Relaxed structures from a DFT study of these cases:
- a 2-atom Sn cluster on Mo(110)
- a single Sn adatom on Mo(110)
- a 3-atom Sn cluster on Mo(110)
- a 4-atom Sn cluster on Mo(110)
- a 5-atom Sn cluster on Mo(110)
- a 6-atom Sn cluster on Mo(110)

They can include metastable forms and reference structures, such as a clean host or a free molecule. Learned potentials proposed many of the starting structures, and made any amorphous part.

A slab (Mo96Sn6), relaxed in r2SCAN+rVV10 with the first 48 atoms held:
102
Lattice="10.8887 -7.6995 0 7.2591 10.266 0 0 0 25.2" pbc="T T F"
Mo 7.259 -5.133 2
Mo 9.981 -5.133 2
Mo 3.63 -2.566 2
Mo 6.352 -2.566 2
Mo 9.074 -2.566 2
Mo 11.796 -2.566 2
Mo 0 0 2
Mo 2.722 0 2
Mo 5.444 0 2
Mo 8.166 0 2
Mo 10.889 0 2
Mo 13.611 0 2
Mo 1.815 2.566 2
Mo 4.537 2.566 2
Mo 7.259 2.566 2
Mo 9.981 2.566 2
Mo 12.704 2.566 2
Mo 15.426 2.566 2
Mo 3.63 5.133 2
Mo 6.352 5.133 2
Mo 9.074 5.133 2
Mo 11.796 5.133 2
Mo 5.444 7.7 2
Mo 8.166 7.7 2
Mo 9.074 -6.416 4.223
Mo 5.444 -3.85 4.223
Mo 8.166 -3.85 4.223
Mo 10.889 -3.85 4.223
Mo 1.815 -1.283 4.223
Mo 4.537 -1.283 4.223
Mo 7.259 -1.283 4.223
Mo 9.981 -1.283 4.223
Mo 12.704 -1.283 4.223
Mo 0.907 1.283 4.223
Mo 3.63 1.283 4.223
Mo 6.352 1.283 4.223
Mo 9.074 1.283 4.223
Mo 11.796 1.283 4.223
Mo 14.518 1.283 4.223
Mo 2.722 3.85 4.223
Mo 5.444 3.85 4.223
Mo 8.166 3.85 4.223
Mo 10.889 3.85 4.223
Mo 13.611 3.85 4.223
Mo 4.537 6.416 4.223
Mo 7.259 6.416 4.223
Mo 9.981 6.416 4.223
Mo 6.352 8.983 4.223
Mo 9.975 -5.147 6.431
Mo 2.717 -0.013 6.431
Mo 5.45 0.012 6.443
Mo 13.619 0.008 6.441
Mo 1.815 2.552 6.45
Mo 4.542 2.578 6.449
Mo 12.702 2.567 6.444
Mo 6.352 5.146 6.448
Mo 9.069 5.116 6.433
Mo 5.458 7.72 6.424
Mo 8.16 7.689 6.439
Mo 10.883 7.695 6.432
Mo 7.256 -5.124 6.456
Mo 6.346 -2.564 6.454
Mo 9.07 -2.567 6.456
Mo 11.801 -2.57 6.46
Mo 0.005 -0.002 6.46
Mo 8.169 0.001 6.466
Mo 10.893 -0.01 6.464
Mo 7.259 2.575 6.454
Mo 9.98 2.563 6.452
Mo 15.423 2.576 6.454
Mo 3.626 5.13 6.452
Mo 11.796 5.127 6.451
Mo 9.076 -6.415 8.576
Mo 10.871 -3.924 8.587
Mo 5.46 -3.84 8.644
Mo 8.137 -3.824 8.59
Mo 4.528 -1.289 8.602
Mo 7.289 -1.276 8.621
Mo 12.747 -1.239 8.62
Mo 15.45 -1.218 8.589
Mo 0.894 1.248 8.627
Mo 3.63 1.289 8.608
Mo 6.38 1.345 8.646
Mo 9.093 1.278 8.593
Mo 11.798 1.283 8.588
Mo 14.494 1.308 8.579
Mo 17.228 1.276 8.581
Mo 10.91 3.846 8.589
Mo 5.464 3.907 8.621
Mo 8.174 3.858 8.579
Mo 13.6 3.866 8.588
Mo 7.266 6.412 8.582
Mo 9.953 6.368 8.57
Mo 9.051 8.929 8.629
Mo 13.573 -3.892 8.683
Mo 9.992 -1.277 8.653
Sn 11.658 -2.612 10.86
Sn 10.781 7.565 10.927
Sn 14.6 -2.265 10.986
Sn 5.735 -0.301 10.995
Sn 2.481 0.141 10.991
Sn 4.655 2.542 10.969

A slab (Mo96Sn6), relaxed in r2SCAN+rVV10 with the first 48 atoms held:
102
Lattice="10.8887 -7.6995 0 7.2591 10.266 0 0 0 25.2" pbc="T T F"
Mo 7.259 -5.133 2
Mo 9.981 -5.133 2
Mo 3.63 -2.566 2
Mo 6.352 -2.566 2
Mo 9.074 -2.566 2
Mo 11.796 -2.566 2
Mo 0 0 2
Mo 2.722 0 2
Mo 5.444 0 2
Mo 8.166 0 2
Mo 10.889 0 2
Mo 13.611 0 2
Mo 1.815 2.566 2
Mo 4.537 2.566 2
Mo 7.259 2.566 2
Mo 9.981 2.566 2
Mo 12.704 2.566 2
Mo 15.426 2.566 2
Mo 3.63 5.133 2
Mo 6.352 5.133 2
Mo 9.074 5.133 2
Mo 11.796 5.133 2
Mo 5.444 7.7 2
Mo 8.166 7.7 2
Mo 9.074 -6.416 4.223
Mo 5.444 -3.85 4.223
Mo 8.166 -3.85 4.223
Mo 10.889 -3.85 4.223
Mo 1.815 -1.283 4.223
Mo 4.537 -1.283 4.223
Mo 7.259 -1.283 4.223
Mo 9.981 -1.283 4.223
Mo 12.704 -1.283 4.223
Mo 0.907 1.283 4.223
Mo 3.63 1.283 4.223
Mo 6.352 1.283 4.223
Mo 9.074 1.283 4.223
Mo 11.796 1.283 4.223
Mo 14.518 1.283 4.223
Mo 2.722 3.85 4.223
Mo 5.444 3.85 4.223
Mo 8.166 3.85 4.223
Mo 10.889 3.85 4.223
Mo 13.611 3.85 4.223
Mo 4.537 6.416 4.223
Mo 7.259 6.416 4.223
Mo 9.981 6.416 4.223
Mo 6.352 8.983 4.223
Mo 9.97 -5.144 6.426
Mo 12.692 -5.144 6.443
Mo 6.356 -2.563 6.447
Mo 9.072 -2.565 6.449
Mo 2.71 -0.016 6.416
Mo 5.434 -0.011 6.44
Mo 12.7 2.56 6.449
Mo 15.417 2.567 6.45
Mo 6.349 5.13 6.445
Mo 9.085 5.146 6.433
Mo 11.798 5.13 6.449
Mo 5.457 7.716 6.43
Mo 8.183 7.721 6.413
Mo 10.881 -7.695 6.455
Mo 3.642 -2.572 6.455
Mo 11.804 -2.562 6.464
Mo 8.167 0.002 6.469
Mo 10.893 -0.003 6.473
Mo 13.625 -0.002 6.456
Mo 4.536 2.574 6.454
Mo 7.253 2.567 6.473
Mo 9.976 2.566 6.461
Mo 3.63 5.128 6.478
Mo 14.516 5.133 6.451
Mo 1.821 -1.281 8.536
Mo 7.302 6.478 8.544
Mo 9.07 -6.406 8.572
Mo 11.782 -6.419 8.589
Mo 5.455 -3.854 8.588
Mo 10.856 -3.915 8.575
Mo 8.149 -3.841 8.584
Mo 4.557 -1.295 8.578
Mo 7.275 -1.282 8.592
Mo 9.978 -1.27 8.648
Mo 3.58 1.238 8.563
Mo 6.309 1.244 8.644
Mo 11.786 1.298 8.601
Mo 14.511 1.29 8.584
Mo 17.212 1.291 8.582
Mo 10.895 3.846 8.589
Mo 8.199 3.898 8.636
Mo 13.609 3.853 8.586
Mo 10.006 6.392 8.58
Mo 4.581 6.455 8.649
Mo 13.572 -3.891 8.693
Mo 12.744 -1.227 8.658
Mo 9.098 1.269 8.652
Mo 5.441 3.858 8.684
Sn 11.509 -2.58 10.875
Sn 4.319 2.206 10.94
Sn 7.458 2.424 10.948
Sn 6.795 5.443 10.937
Sn 14.471 -2.354 11.012
Sn 5.47 3.89 13.046

A slab (Mo96Sn6), relaxed in RPBE with the first 48 atoms held:
102
Lattice="10.9981 -7.7769 0 7.3321 10.3691 0 0 0 25.4533" pbc="T T F"
Mo 7.332 -5.185 2.02
Mo 10.081 -5.185 2.02
Mo 3.667 -2.592 2.02
Mo 6.416 -2.592 2.02
Mo 9.165 -2.592 2.02
Mo 11.915 -2.592 2.02
Mo 0 0 2.02
Mo 2.749 0 2.02
Mo 5.499 0 2.02
Mo 8.248 0 2.02
Mo 10.998 0 2.02
Mo 13.748 0 2.02
Mo 1.833 2.592 2.02
Mo 4.583 2.592 2.02
Mo 7.332 2.592 2.02
Mo 10.081 2.592 2.02
Mo 12.832 2.592 2.02
Mo 15.581 2.592 2.02
Mo 3.667 5.185 2.02
Mo 6.416 5.185 2.02
Mo 9.165 5.185 2.02
Mo 11.915 5.185 2.02
Mo 5.499 7.777 2.02
Mo 8.248 7.777 2.02
Mo 9.165 -6.481 4.265
Mo 5.499 -3.889 4.265
Mo 8.248 -3.889 4.265
Mo 10.998 -3.889 4.265
Mo 1.833 -1.296 4.265
Mo 4.583 -1.296 4.265
Mo 7.332 -1.296 4.265
Mo 10.081 -1.296 4.265
Mo 12.832 -1.296 4.265
Mo 0.916 1.296 4.265
Mo 3.667 1.296 4.265
Mo 6.416 1.296 4.265
Mo 9.165 1.296 4.265
Mo 11.915 1.296 4.265
Mo 14.664 1.296 4.265
Mo 2.749 3.889 4.265
Mo 5.499 3.889 4.265
Mo 8.248 3.889 4.265
Mo 10.998 3.889 4.265
Mo 13.748 3.889 4.265
Mo 4.583 6.48 4.265
Mo 7.332 6.48 4.265
Mo 10.081 6.48 4.265
Mo 6.416 9.073 4.265
Mo 7.328 -5.176 6.522
Mo 10.078 -5.199 6.497
Mo 6.41 -2.589 6.52
Mo 9.161 -2.594 6.521
Mo 11.921 -2.597 6.525
Mo 0.008 -0.002 6.527
Mo 2.746 -0.011 6.5
Mo 5.503 0.012 6.511
Mo 8.249 0.002 6.53
Mo 11.002 -0.01 6.529
Mo 13.755 0.007 6.504
Mo 1.835 2.579 6.518
Mo 4.586 2.602 6.518
Mo 7.329 2.6 6.519
Mo 10.08 2.586 6.517
Mo 12.83 2.593 6.511
Mo 15.579 2.601 6.521
Mo 3.662 5.18 6.518
Mo 6.414 5.197 6.511
Mo 9.159 5.166 6.495
Mo 11.914 5.18 6.515
Mo 5.513 7.798 6.488
Mo 8.243 7.765 6.504
Mo 10.992 7.777 6.497
Mo 10.054 6.435 8.646
Mo 9.17 -6.477 8.653
Mo 10.985 -3.959 8.671
Mo 5.514 -3.876 8.72
Mo 8.22 -3.863 8.671
Mo 4.574 -1.302 8.695
Mo 7.364 -1.288 8.701
Mo 10.089 -1.29 8.726
Mo 12.871 -1.255 8.703
Mo 15.604 -1.234 8.663
Mo 0.906 1.264 8.708
Mo 3.667 1.302 8.703
Mo 9.181 1.289 8.672
Mo 11.918 1.295 8.67
Mo 14.64 1.317 8.657
Mo 17.405 1.287 8.658
Mo 6.441 1.354 8.729
Mo 5.516 3.944 8.702
Mo 8.252 3.895 8.654
Mo 11.016 3.884 8.667
Mo 13.736 3.906 8.665
Mo 7.339 6.476 8.658
Mo 9.146 9.021 8.714
Mo 13.711 -3.927 8.775
Sn 11.738 -2.618 11.003
Sn 14.753 -2.24 11.131
Sn 5.829 -0.326 11.139
Sn 2.494 0.134 11.135
Sn 4.73 2.579 11.115
Sn 10.895 7.596 11.066

A slab (Mo96Sn6), relaxed in PBEsol with the first 48 atoms held:
102
Lattice="10.8412 -7.6659 0 7.2275 10.2212 0 0 0 25.0901" pbc="T T F"
Mo 7.227 -5.111 1.991
Mo 9.938 -5.111 1.991
Mo 3.614 -2.555 1.991
Mo 6.324 -2.555 1.991
Mo 9.034 -2.555 1.991
Mo 11.745 -2.555 1.991
Mo 0 0 1.991
Mo 2.71 0 1.991
Mo 5.42 0 1.991
Mo 8.13 0 1.991
Mo 10.841 0 1.991
Mo 13.552 0 1.991
Mo 1.807 2.555 1.991
Mo 4.517 2.555 1.991
Mo 7.227 2.555 1.991
Mo 9.937 2.555 1.991
Mo 12.649 2.555 1.991
Mo 15.359 2.555 1.991
Mo 3.614 5.111 1.991
Mo 6.324 5.111 1.991
Mo 9.035 5.111 1.991
Mo 11.745 5.111 1.991
Mo 5.42 7.666 1.991
Mo 8.13 7.666 1.991
Mo 9.034 -6.388 4.205
Mo 5.42 -3.833 4.205
Mo 8.13 -3.833 4.205
Mo 10.841 -3.833 4.205
Mo 1.807 -1.277 4.205
Mo 4.517 -1.277 4.205
Mo 7.227 -1.278 4.205
Mo 9.938 -1.278 4.205
Mo 12.649 -1.277 4.205
Mo 0.903 1.277 4.205
Mo 3.614 1.277 4.205
Mo 6.324 1.277 4.205
Mo 9.034 1.277 4.205
Mo 11.745 1.277 4.205
Mo 14.455 1.277 4.205
Mo 2.71 3.833 4.205
Mo 5.42 3.833 4.205
Mo 8.13 3.833 4.205
Mo 10.841 3.833 4.205
Mo 13.552 3.833 4.205
Mo 4.517 6.388 4.205
Mo 7.227 6.388 4.205
Mo 9.938 6.388 4.205
Mo 6.324 8.944 4.205
Mo 7.224 -5.101 6.427
Mo 9.934 -5.125 6.401
Mo 6.321 -2.552 6.425
Mo 9.031 -2.556 6.426
Mo 11.75 -2.56 6.428
Mo 0.007 -0.002 6.431
Mo 2.705 -0.011 6.401
Mo 5.428 0.012 6.412
Mo 8.132 0.002 6.434
Mo 10.844 -0.008 6.433
Mo 13.559 0.006 6.408
Mo 16.274 0.02 6.394
Mo 1.807 2.543 6.421
Mo 9.937 2.549 6.422
Mo 4.522 2.565 6.419
Mo 7.226 2.563 6.423
Mo 12.647 2.556 6.416
Mo 15.357 2.564 6.425
Mo 3.61 5.106 6.422
Mo 6.323 5.123 6.415
Mo 9.029 5.092 6.4
Mo 11.745 5.107 6.42
Mo 8.126 7.655 6.41
Mo 10.835 7.665 6.398
Mo 9.037 -6.385 8.533
Mo 10.821 -3.904 8.546
Mo 15.386 -1.215 8.541
Mo 14.431 1.299 8.537
Mo 17.157 1.269 8.54
Mo 8.136 3.838 8.534
Mo 10.858 3.826 8.546
Mo 13.538 3.852 8.543
Mo 9.913 6.342 8.524
Mo 7.234 6.384 8.54
Mo 13.515 -3.87 8.64
Mo 5.435 -3.821 8.601
Mo 8.103 -3.811 8.553
Mo 4.511 -1.281 8.553
Mo 7.262 -1.271 8.583
Mo 9.946 -1.273 8.606
Mo 12.688 -1.235 8.573
Mo 0.89 1.246 8.588
Mo 3.613 1.283 8.561
Mo 6.352 1.333 8.604
Mo 9.051 1.271 8.553
Mo 11.748 1.279 8.55
Mo 5.438 3.887 8.575
Mo 9.014 8.894 8.587
Sn 11.59 -2.582 10.816
Sn 14.541 -2.245 10.94
Sn 5.73 -0.313 10.945
Sn 2.478 0.136 10.941
Sn 4.643 2.53 10.922
Sn 10.762 7.515 10.874

A slab (Mo96Sn6), relaxed in RPBE with the first 48 atoms held:
102
Lattice="10.9981 -7.7769 0 7.3321 10.3691 0 0 0 25.4533" pbc="T T F"
Mo 7.332 -5.185 2.02
Mo 10.081 -5.185 2.02
Mo 3.667 -2.592 2.02
Mo 6.416 -2.592 2.02
Mo 9.165 -2.592 2.02
Mo 11.915 -2.592 2.02
Mo 0 0 2.02
Mo 2.749 0 2.02
Mo 5.499 0 2.02
Mo 8.248 0 2.02
Mo 10.998 0 2.02
Mo 13.748 0 2.02
Mo 1.833 2.592 2.02
Mo 4.583 2.592 2.02
Mo 7.332 2.592 2.02
Mo 10.081 2.592 2.02
Mo 12.832 2.592 2.02
Mo 15.581 2.592 2.02
Mo 3.667 5.185 2.02
Mo 6.416 5.185 2.02
Mo 9.165 5.185 2.02
Mo 11.915 5.185 2.02
Mo 5.499 7.777 2.02
Mo 8.248 7.777 2.02
Mo 9.165 -6.481 4.265
Mo 5.499 -3.889 4.265
Mo 8.248 -3.889 4.265
Mo 10.998 -3.889 4.265
Mo 1.833 -1.296 4.265
Mo 4.583 -1.296 4.265
Mo 7.332 -1.296 4.265
Mo 10.081 -1.296 4.265
Mo 12.832 -1.296 4.265
Mo 0.916 1.296 4.265
Mo 3.667 1.296 4.265
Mo 6.416 1.296 4.265
Mo 9.165 1.296 4.265
Mo 11.915 1.296 4.265
Mo 14.664 1.296 4.265
Mo 2.749 3.889 4.265
Mo 5.499 3.889 4.265
Mo 8.248 3.889 4.265
Mo 10.998 3.889 4.265
Mo 13.748 3.889 4.265
Mo 4.583 6.48 4.265
Mo 7.332 6.48 4.265
Mo 10.081 6.48 4.265
Mo 6.416 9.073 4.265
Mo 10.99 -7.772 6.519
Mo 7.33 -5.184 6.516
Mo 10.071 -5.194 6.49
Mo 12.821 -5.194 6.509
Mo 3.679 -2.598 6.52
Mo 6.42 -2.588 6.513
Mo 9.165 -2.59 6.513
Mo 11.925 -2.588 6.53
Mo 2.737 -0.015 6.482
Mo 5.488 -0.008 6.505
Mo 8.248 0.003 6.534
Mo 11.003 -0.003 6.538
Mo 13.762 -0.005 6.523
Mo 4.581 2.602 6.52
Mo 7.324 2.594 6.538
Mo 10.075 2.592 6.527
Mo 12.827 2.584 6.514
Mo 15.572 2.591 6.516
Mo 3.668 5.178 6.546
Mo 6.411 5.18 6.51
Mo 9.174 5.197 6.498
Mo 11.916 5.181 6.514
Mo 5.513 7.791 6.495
Mo 8.265 7.798 6.479
Mo 9.162 -6.469 8.649
Mo 1.839 -1.293 8.615
Mo 3.619 1.256 8.646
Mo 7.371 6.538 8.627
Mo 11.901 -6.481 8.665
Mo 10.969 -3.951 8.656
Mo 5.511 -3.892 8.665
Mo 8.235 -3.879 8.663
Mo 4.601 -1.307 8.653
Mo 7.347 -1.295 8.672
Mo 10.077 -1.281 8.723
Mo 12.868 -1.244 8.743
Mo 6.375 1.26 8.727
Mo 9.19 1.28 8.729
Mo 11.905 1.308 8.68
Mo 14.659 1.302 8.664
Mo 17.387 1.303 8.655
Mo 8.279 3.932 8.719
Mo 11.002 3.886 8.67
Mo 13.744 3.891 8.662
Mo 4.623 6.517 8.731
Mo 10.104 6.458 8.655
Mo 13.71 -3.927 8.78
Mo 5.497 3.896 8.773
Sn 11.587 -2.603 11.019
Sn 4.355 2.209 11.077
Sn 7.566 2.425 11.085
Sn 6.888 5.511 11.079
Sn 14.618 -2.36 11.15
Sn 5.542 3.914 13.223

A slab (Mo96Sn6), relaxed in PBEsol with the first 48 atoms held:
102
Lattice="10.8412 -7.6659 0 7.2275 10.2212 0 0 0 25.0901" pbc="T T F"
Mo 7.227 -5.111 1.991
Mo 9.938 -5.111 1.991
Mo 3.614 -2.555 1.991
Mo 6.324 -2.555 1.991
Mo 9.034 -2.555 1.991
Mo 11.745 -2.555 1.991
Mo 0 0 1.991
Mo 2.71 0 1.991
Mo 5.42 0 1.991
Mo 8.13 0 1.991
Mo 10.841 0 1.991
Mo 13.552 0 1.991
Mo 1.807 2.555 1.991
Mo 4.517 2.555 1.991
Mo 7.227 2.555 1.991
Mo 9.937 2.555 1.991
Mo 12.649 2.555 1.991
Mo 15.359 2.555 1.991
Mo 3.614 5.111 1.991
Mo 6.324 5.111 1.991
Mo 9.035 5.111 1.991
Mo 11.745 5.111 1.991
Mo 5.42 7.666 1.991
Mo 8.13 7.666 1.991
Mo 9.034 -6.388 4.205
Mo 5.42 -3.833 4.205
Mo 8.13 -3.833 4.205
Mo 10.841 -3.833 4.205
Mo 1.807 -1.277 4.205
Mo 4.517 -1.277 4.205
Mo 7.227 -1.278 4.205
Mo 9.938 -1.278 4.205
Mo 12.649 -1.277 4.205
Mo 0.903 1.277 4.205
Mo 3.614 1.277 4.205
Mo 6.324 1.277 4.205
Mo 9.034 1.277 4.205
Mo 11.745 1.277 4.205
Mo 14.455 1.277 4.205
Mo 2.71 3.833 4.205
Mo 5.42 3.833 4.205
Mo 8.13 3.833 4.205
Mo 10.841 3.833 4.205
Mo 13.552 3.833 4.205
Mo 4.517 6.388 4.205
Mo 7.227 6.388 4.205
Mo 9.938 6.388 4.205
Mo 6.324 8.944 4.205
Mo 10.834 -7.661 6.424
Mo 7.226 -5.109 6.419
Mo 9.927 -5.12 6.394
Mo 12.639 -5.119 6.413
Mo 3.626 -2.561 6.424
Mo 6.329 -2.551 6.417
Mo 9.035 -2.551 6.418
Mo 11.754 -2.55 6.433
Mo 2.698 -0.015 6.385
Mo 5.411 -0.008 6.408
Mo 8.131 0.003 6.439
Mo 10.845 -0.002 6.442
Mo 13.565 -0.004 6.425
Mo 12.644 2.547 6.418
Mo 4.516 2.564 6.422
Mo 7.221 2.557 6.441
Mo 9.932 2.554 6.432
Mo 15.349 2.554 6.42
Mo 3.616 5.104 6.448
Mo 6.32 5.106 6.412
Mo 9.042 5.122 6.402
Mo 11.746 5.106 6.418
Mo 5.433 7.679 6.399
Mo 8.147 7.687 6.382
Mo 9.03 -6.377 8.528
Mo 11.729 -6.392 8.545
Mo 10.809 -3.896 8.53
Mo 5.432 -3.837 8.542
Mo 8.115 -3.824 8.542
Mo 1.811 -1.275 8.495
Mo 4.536 -1.29 8.533
Mo 3.562 1.232 8.518
Mo 14.449 1.285 8.544
Mo 17.139 1.288 8.535
Mo 10.847 3.831 8.55
Mo 13.548 3.836 8.539
Mo 9.962 6.367 8.535
Mo 7.269 6.451 8.5
Mo 13.513 -3.87 8.648
Mo 7.241 -1.279 8.553
Mo 9.931 -1.264 8.603
Mo 12.687 -1.223 8.611
Mo 6.285 1.237 8.597
Mo 9.059 1.262 8.611
Mo 11.736 1.292 8.56
Mo 5.42 3.841 8.638
Mo 8.165 3.877 8.589
Mo 4.559 6.428 8.604
Sn 11.449 -2.561 10.829
Sn 4.302 2.196 10.886
Sn 7.445 2.396 10.899
Sn 6.769 5.413 10.886
Sn 14.411 -2.34 10.97
Sn 5.468 3.852 12.99
